Relaxed structures: Fm-3m Ag(100) on P213 FeSi(100)

5 cells of Ag(100) on 2 of FeSi(100), with [031] along [011]; the film is strained by −3.6% and −3.6% in the plane and +4.7% along its normal. The learned potential PET-MAD placed the film on the substrate, for up to three pairs of terminations. DFT then relaxed up to 6 Å on each side of the interface, with the rest of the substrate held and the rest of the film rigid, and the same atoms of each slab alone.

The interface (Ag30Fe44Si44), relaxed in r2SCAN+rVV10:
118
Lattice="4.3987 4.3987 0 -4.3987 4.3987 0 0 0 50.4" pbc="T T F"
Si -0.514 1.784 7.44
Si -0.514 6.183 7.44
Fe 1.69 2.608 7.474
Fe 1.69 7.007 7.474
Si -2.601 4.802 8.107
Si 1.798 4.802 8.107
Fe -0.46 3.939 8.317
Fe 3.939 3.939 8.317
Fe 0.48 1.694 9.548
Fe 0.48 6.093 9.548
Si -1.795 2.604 9.585
Si 2.604 2.604 9.585
Si 0.401 3.992 10.411
Si 0.401 8.391 10.411
Fe -1.707 4.891 10.503
Fe 2.691 4.891 10.503
Fe 1.706 2.692 11.701
Fe 1.706 7.09 11.701
Si -0.408 1.797 11.798
Si -0.408 6.195 11.798
Si -2.601 4.8 12.594
Si 1.798 4.8 12.594
Fe -0.497 3.902 12.689
Fe 3.902 3.902 12.689
Fe 0.497 1.703 13.895
Fe 0.497 6.101 13.895
Si -1.798 2.601 13.991
Si 2.601 2.601 13.991
Si -3.997 3.997 14.793
Si 0.401 3.997 14.793
Fe -1.703 4.895 14.889
Fe 2.696 4.895 14.889
Fe -2.696 2.696 16.095
Fe 1.703 2.696 16.095
Si -0.401 1.798 16.19
Si -0.401 6.197 16.19
Si -2.601 4.8 16.993
Si 1.798 4.8 16.993
Fe -0.497 3.902 17.088
Fe 3.902 3.902 17.088
Fe 0.497 1.703 18.294
Fe 0.497 6.101 18.294
Si -1.798 2.601 18.389
Si 2.601 2.601 18.389
Si -3.997 3.997 19.192
Si 0.401 3.997 19.192
Fe -1.703 4.895 19.287
Fe 2.696 4.895 19.287
Fe -2.696 2.696 20.493
Fe 1.703 2.696 20.493
Si -0.401 1.798 20.589
Si -0.401 6.197 20.589
Si -2.601 4.8 21.391
Si 1.798 4.8 21.391
Fe -0.497 3.902 21.486
Fe 3.902 3.902 21.486
Fe 0.497 1.703 22.693
Fe 0.497 6.101 22.693
Si -1.798 2.601 22.788
Si 2.601 2.601 22.788
Si -3.997 3.997 23.591
Si 0.401 3.997 23.591
Fe -1.703 4.895 23.686
Fe 2.696 4.895 23.686
Fe -2.696 2.696 24.892
Fe 1.703 2.696 24.892
Si -0.401 1.798 24.987
Si -0.401 6.197 24.987
Si -2.61 4.801 25.793
Si 1.794 4.801 25.791
Fe -0.497 3.904 25.873
Fe 3.902 3.903 25.88
Fe 0.494 1.709 27.086
Fe 0.493 6.104 27.078
Si -1.797 2.615 27.181
Si 2.596 2.619 27.195
Si 0.402 3.988 27.987
Fe -1.718 4.91 28.044
Fe 2.691 4.909 28.047
Si 0.396 8.4 28.008
Fe 1.707 2.649 29.301
Fe 1.704 7.058 29.264
Si -0.408 6.187 29.437
Si -0.418 1.777 29.478
Fe -0.512 3.983 30.149
Si 1.654 4.851 30.084
Fe 3.875 3.942 30.229
Si -2.712 4.777 30.155
Ag -1.326 6.141 32.033
Ag 1.319 7.069 32.069
Ag 0.366 0.939 32.36
Ag 2.143 4.334 32.426
Ag -0.488 3.505 32.596
Ag -0.466 7.882 34.395
Ag -1.396 1.734 34.518
Ag 1.304 2.616 34.531
Ag -2.278 4.408 34.48
Ag 0.386 5.318 34.468
Ag 0.382 0.871 36.626
Ag -0.497 3.521 36.615
Ag 2.147 4.389 36.62
Ag -1.362 6.155 36.624
Ag 1.261 7.04 36.617
Ag -1.374 1.757 38.752
Ag 1.265 2.636 38.752
Ag -2.254 4.396 38.752
Ag 0.385 5.276 38.752
Ag -0.494 7.915 38.752
Ag 0.379 0.87 40.894
Ag -0.501 3.509 40.894
Ag 2.138 4.389 40.894
Ag -1.381 6.148 40.894
Ag 1.258 7.028 40.894
Ag -1.38 1.749 43.009
Ag 1.259 2.629 43.009
Ag -2.26 4.389 43.009
Ag 0.38 5.268 43.009
Ag -0.5 7.907 43.009

The strained slab of Fm-3m Ag(100) alone (Ag30), relaxed in r2SCAN+rVV10:
30
Lattice="4.3987 4.3987 0 -4.3987 4.3987 0 0 0 24" pbc="T T F"
Ag 0.363 0.892 6.674
Ag -0.517 3.531 6.674
Ag 2.122 4.411 6.674
Ag -1.397 6.17 6.674
Ag 1.243 7.05 6.674
Ag -1.395 1.771 8.79
Ag 1.244 2.651 8.79
Ag -2.275 4.41 8.79
Ag 0.364 5.29 8.79
Ag -0.516 7.929 8.79
Ag 0.366 0.892 10.931
Ag -0.513 3.531 10.931
Ag 2.126 4.411 10.931
Ag -1.393 6.17 10.931
Ag 1.246 7.05 10.931
Ag -1.389 1.773 13.069
Ag 1.25 2.653 13.069
Ag -2.269 4.412 13.069
Ag 0.37 5.292 13.069
Ag -0.509 7.931 13.069
Ag 0.364 0.886 15.211
Ag -0.516 3.525 15.211
Ag 2.123 4.405 15.211
Ag -1.396 6.165 15.211
Ag 1.243 7.044 15.211
Ag -1.395 1.766 17.326
Ag 1.244 2.646 17.326
Ag -2.275 4.405 17.326
Ag 0.365 5.285 17.326
Ag -0.515 7.924 17.326
